Relaxed surfaces of Sr5Ru19P12 (P-62m)

Miller indices refer to the conventional cell with roughly a = 12.6 Å, c = 4.0 Å. A slab's termination, or an adsorbate's site, needn't be the most stable one. Unless it was free, the lattice is the bulk crystal's, which may come from another functional.

A (10-10) slab (12 P, 19 Ru and 5 Sr atoms), relaxed in RPBE with the first 12 atoms held:
36
Lattice="4.0553 0 0 0 12.7635 0 0 0 25.0933" pbc="T T F"
Ru 2.028 10.931 10.874
P 2.028 8.644 11.059
Sr 0 6.382 11.384
Ru 2.028 3.918 11.766
P 0 2.414 11.882
Ru 0 12.689 11.91
Ru 0 9.927 12.613
P 2.028 11.914 12.947
Ru 2.028 1.562 13.127
Ru 2.028 7.944 13.327
P 2.028 5.533 13.506
Ru 0 3.545 13.841
Sr 2.028 10.331 7.452
Ru 2.028 3.427 7.694
Ru 0 0.003 7.774
P 0 2.332 7.75
P 0 7.832 8.053
Ru 0 5.575 8.175
Ru 2.028 7.327 9.088
P 2.028 4.909 9.441
Sr 2.028 1.117 9.748
P 0 11.587 9.742
Ru 0 3.52 9.795
Ru 0 9.241 9.888
Ru 0 6.353 14.59
P 0 8.792 14.582
Ru 2.028 10.307 14.636
Sr 0 0.04 15.048
P 2.028 2.308 15.313
Ru 2.028 4.584 15.617
Ru 0 2.752 16.512
P 0 5.14 16.643
Ru 0 10.173 16.569
P 2.028 11.349 16.781
Sr 2.028 7.598 16.978
Ru 2.028 0.975 17.18

A (10-10) slab (12 P, 19 Ru and 5 Sr atoms), relaxed in RPBE with the first 22 atoms held:
36
Lattice="4.0553 0 0 0 12.7635 0 0 0 25.0933" pbc="T T F"
Ru 2.028 0.975 6.663
Sr 2.028 7.597 6.865
P 2.028 11.349 7.062
P 0 5.14 7.2
Ru 0 2.752 7.331
Ru 0 10.173 7.275
Ru 2.028 4.584 8.226
P 2.028 2.308 8.53
Sr 0 0.04 8.795
Ru 2.028 10.307 9.208
Ru 0 6.354 9.253
P 0 8.793 9.261
Ru 0 3.545 10.003
P 2.028 5.533 10.337
Ru 2.028 7.944 10.516
Ru 2.028 1.562 10.717
P 2.028 11.914 10.896
Ru 0 9.927 11.23
Ru 0 12.689 11.933
P 0 2.414 11.961
Ru 2.028 3.918 12.077
Sr 0 6.382 12.459
P 2.028 8.708 12.731
Ru 2.028 10.973 12.989
Ru 0 9.273 13.947
Ru 0 3.538 14.046
Sr 2.028 1.146 14.101
P 0 11.616 14.116
P 2.028 4.935 14.398
Ru 2.028 7.363 14.722
Ru 0 5.605 15.652
P 0 7.859 15.763
Ru 0 0.033 16.081
P 0 2.362 16.094
Ru 2.028 3.46 16.15
Sr 2.028 10.349 16.393

A (10-10) slab with H added as an adsorbate (1 H, 24 P, 38 Ru and 10 Sr atoms), relaxed in RPBE with the first 44 atoms held:
73
Lattice="8.1105 0 0 0 12.7635 0 0 0 25.0933" pbc="T T F"
Ru 2.028 0.975 6.663
Ru 6.083 0.975 6.663
Sr 2.028 7.597 6.865
Sr 6.083 7.597 6.865
P 2.028 11.349 7.062
P 6.083 11.349 7.062
P 0 5.14 7.2
P 4.055 5.14 7.2
Ru 0 2.752 7.331
Ru 4.055 2.752 7.331
Ru 0 10.173 7.275
Ru 4.055 10.173 7.275
Ru 2.028 4.584 8.226
Ru 6.083 4.584 8.226
P 2.028 2.308 8.53
P 6.083 2.308 8.53
Sr 0 0.04 8.795
Sr 4.055 0.04 8.795
Ru 2.028 10.307 9.208
Ru 6.083 10.307 9.208
Ru 0 6.354 9.253
Ru 4.055 6.354 9.253
P 0 8.793 9.261
P 4.055 8.793 9.261
Ru 0 3.545 10.003
Ru 4.055 3.545 10.003
P 2.028 5.533 10.337
P 6.083 5.533 10.337
Ru 2.028 7.944 10.516
Ru 6.083 7.944 10.516
Ru 2.028 1.562 10.717
Ru 6.083 1.562 10.717
P 2.028 11.914 10.896
P 6.083 11.914 10.896
Ru 0 9.927 11.23
Ru 4.055 9.927 11.23
Ru 0 12.689 11.933
Ru 4.055 12.689 11.933
P 0 2.414 11.961
P 4.055 2.414 11.961
Ru 2.028 3.918 12.077
Ru 6.083 3.918 12.077
Sr 0 6.382 12.459
Sr 4.055 6.382 12.459
P 2.03 8.715 12.73
P 6.08 8.715 12.73
Ru 2.026 10.98 12.999
Ru 6.085 10.98 12.999
Ru 0 9.27 13.935
Ru 4.055 9.271 13.947
Ru 4.055 3.545 14.045
Ru 0 3.581 14.015
Sr 2.031 1.139 14.097
Sr 6.079 1.139 14.097
P 0 11.625 14.147
P 4.055 11.615 14.13
P 2.023 4.936 14.408
P 6.087 4.936 14.408
Ru 2.029 7.358 14.713
Ru 6.082 7.358 14.713
Ru 0 5.61 15.674
Ru 4.055 5.596 15.658
P 0 7.86 15.746
P 4.055 7.847 15.757
P 0 2.26 15.974
Ru 4.055 0.052 16.086
P 4.055 2.388 16.092
Ru 1.994 3.436 16.136
Ru 6.117 3.436 16.136
Ru 0 12.718 16.197
Sr 2.013 10.296 16.436
Sr 6.098 10.296 16.436
H 0 11.361 17.35

A (10-10) slab with H added as an adsorbate (1 H, 24 P, 38 Ru and 10 Sr atoms), relaxed in RPBE with the first 48 atoms held:
73
Lattice="8.1105 0 0 0 12.7635 0 0 0 25.0933" pbc="T T F"
Sr 2.028 10.331 6.201
Sr 6.083 10.331 6.201
Ru 2.028 3.427 6.444
Ru 6.083 3.427 6.444
Ru 0 0.003 6.523
Ru 4.055 0.003 6.523
P 0 2.332 6.5
P 4.055 2.332 6.5
P 0 7.833 6.803
P 4.055 7.833 6.803
Ru 0 5.575 6.924
Ru 4.055 5.575 6.924
Ru 2.028 7.327 7.837
Ru 6.083 7.327 7.837
P 2.028 4.909 8.191
P 6.083 4.909 8.191
Sr 2.028 1.116 8.498
Sr 6.083 1.116 8.498
Ru 0 3.52 8.545
Ru 4.055 3.52 8.545
P 0 11.587 8.491
P 4.055 11.587 8.491
Ru 0 9.241 8.638
Ru 4.055 9.241 8.638
Ru 2.028 10.931 9.624
Ru 6.083 10.931 9.624
P 2.028 8.644 9.809
P 6.083 8.644 9.809
Sr 0 6.382 10.134
Sr 4.055 6.382 10.134
Ru 2.028 3.918 10.516
Ru 6.083 3.918 10.516
P 0 2.414 10.632
P 4.055 2.414 10.632
Ru 0 12.689 10.66
Ru 4.055 12.689 10.66
Ru 0 9.927 11.363
Ru 4.055 9.927 11.363
P 2.028 11.914 11.697
P 6.083 11.914 11.697
Ru 2.028 1.562 11.877
Ru 6.083 1.562 11.877
Ru 2.028 7.944 12.077
Ru 6.083 7.944 12.077
P 2.028 5.533 12.256
P 6.083 5.533 12.256
Ru 0 3.545 12.591
Ru 4.055 3.545 12.591
Ru 0 6.346 13.339
Ru 4.055 6.35 13.336
P 0 8.754 13.305
P 4.055 8.774 13.327
Ru 2.019 10.312 13.384
Ru 6.092 10.312 13.384
Sr 4.055 0.049 13.794
Sr 0 0.076 13.786
P 2.034 2.314 14.065
P 6.076 2.314 14.065
Ru 2.028 4.589 14.369
Ru 6.082 4.589 14.369
Ru 0 2.751 15.269
Ru 4.055 2.759 15.266
Ru 0 10.089 15.31
Ru 4.055 10.191 15.293
P 0 5.135 15.395
P 4.055 5.148 15.395
P 2.016 11.362 15.512
P 6.094 11.362 15.512
Sr 2.016 7.597 15.743
Sr 6.094 7.597 15.743
Ru 2.017 0.975 15.934
Ru 6.094 0.975 15.934
H 0 9.084 16.678

A (10-10) slab (24 P, 38 Ru and 10 Sr atoms), relaxed in RPBE with the first 44 atoms held:
72
Lattice="8.1105 0 0 0 12.7635 0 0 0 25.0933" pbc="T T F"
Ru 2.028 0.975 6.663
Ru 6.083 0.975 6.663
Sr 2.028 7.597 6.865
Sr 6.083 7.597 6.865
P 2.028 11.349 7.062
P 6.083 11.349 7.062
P 0 5.14 7.2
P 4.055 5.14 7.2
Ru 0 2.752 7.331
Ru 4.055 2.752 7.331
Ru 0 10.173 7.275
Ru 4.055 10.173 7.275
Ru 2.028 4.584 8.226
Ru 6.083 4.584 8.226
P 2.028 2.308 8.53
P 6.083 2.308 8.53
Sr 0 0.04 8.795
Sr 4.055 0.04 8.795
Ru 2.028 10.307 9.208
Ru 6.083 10.307 9.208
Ru 0 6.354 9.253
Ru 4.055 6.354 9.253
P 0 8.793 9.261
P 4.055 8.793 9.261
Ru 0 3.545 10.003
Ru 4.055 3.545 10.003
P 2.028 5.533 10.337
P 6.083 5.533 10.337
Ru 2.028 7.944 10.516
Ru 6.083 7.944 10.516
Ru 2.028 1.562 10.717
Ru 6.083 1.562 10.717
P 2.028 11.914 10.896
P 6.083 11.914 10.896
Ru 0 9.927 11.23
Ru 4.055 9.927 11.23
Ru 0 12.689 11.933
Ru 4.055 12.689 11.933
P 0 2.414 11.961
P 4.055 2.414 11.961
Ru 2.028 3.918 12.077
Ru 6.083 3.918 12.077
Sr 0 6.382 12.459
Sr 4.055 6.382 12.459
P 2.028 8.706 12.732
P 6.083 8.706 12.732
Ru 2.028 10.971 12.986
Ru 6.083 10.971 12.986
Ru 0 9.272 13.948
Ru 4.055 9.271 13.947
Ru 0 3.532 14.045
Ru 4.055 3.534 14.045
Sr 2.029 1.14 14.098
Sr 6.081 1.14 14.098
P 0 11.613 14.115
P 4.055 11.614 14.114
P 2.027 4.928 14.401
P 6.084 4.928 14.401
Ru 2.028 7.359 14.719
Ru 6.083 7.359 14.719
Ru 0 5.597 15.653
Ru 4.055 5.597 15.652
P 0 7.852 15.759
P 4.055 7.851 15.759
Ru 0 0.028 16.081
Ru 4.055 0.027 16.08
P 0 2.356 16.095
P 4.055 2.355 16.094
Ru 2.028 3.447 16.149
Ru 6.083 3.447 16.149
Sr 2.028 10.34 16.39
Sr 6.082 10.34 16.39

A (10-10) slab (24 P, 38 Ru and 10 Sr atoms), relaxed in RPBE with the first 44 atoms held:
72
Lattice="8.1105 0 0 0 12.7635 0 0 0 25.0933" pbc="T T F"
Ru 2.028 0.975 6.663
Ru 6.083 0.975 6.663
Sr 2.028 7.597 6.865
Sr 6.083 7.597 6.865
P 2.028 11.349 7.062
P 6.083 11.349 7.062
P 0 5.14 7.2
P 4.055 5.14 7.2
Ru 0 2.752 7.331
Ru 4.055 2.752 7.331
Ru 0 10.173 7.275
Ru 4.055 10.173 7.275
Ru 2.028 4.584 8.226
Ru 6.083 4.584 8.226
P 2.028 2.308 8.53
P 6.083 2.308 8.53
Sr 0 0.04 8.795
Sr 4.055 0.04 8.795
Ru 2.028 10.307 9.208
Ru 6.083 10.307 9.208
Ru 0 6.354 9.253
Ru 4.055 6.354 9.253
P 0 8.793 9.261
P 4.055 8.793 9.261
Ru 0 3.545 10.003
Ru 4.055 3.545 10.003
P 2.028 5.533 10.337
P 6.083 5.533 10.337
Ru 2.028 7.944 10.516
Ru 6.083 7.944 10.516
Ru 2.028 1.562 10.717
Ru 6.083 1.562 10.717
P 2.028 11.914 10.896
P 6.083 11.914 10.896
Ru 0 9.927 11.23
Ru 4.055 9.927 11.23
Ru 0 12.689 11.933
Ru 4.055 12.689 11.933
P 0 2.414 11.961
P 4.055 2.414 11.961
Ru 2.028 3.918 12.077
Ru 6.083 3.918 12.077
Sr 0 6.382 12.459
Sr 4.055 6.382 12.459
P 2.028 8.721 12.734
P 6.083 8.713 12.74
Ru 2.028 10.985 13.036
Ru 6.083 10.983 13.022
Sr 2.028 1.264 13.842
Ru 4.063 9.254 13.967
Ru 8.103 9.254 13.967
Sr 6.083 1.109 14.132
Ru 4.083 3.527 14.05
Ru 8.083 3.527 14.05
P 0.018 11.624 14.141
P 4.037 11.624 14.141
P 2.028 4.862 14.426
P 6.083 4.914 14.426
Ru 2.028 7.337 14.704
Ru 6.083 7.323 14.735
Ru 0.052 5.556 15.684
Ru 4.003 5.556 15.684
P 4.065 7.81 15.76
P 8.101 7.81 15.76
Ru 0.701 0.061 16.028
Ru 3.354 0.061 16.028
P 4.078 2.258 16.079
P 8.088 2.258 16.079
Ru 2.028 3.308 16.145
Ru 6.083 3.41 16.147
Sr 6.083 10.542 16.309
Sr 2.028 9.999 16.552
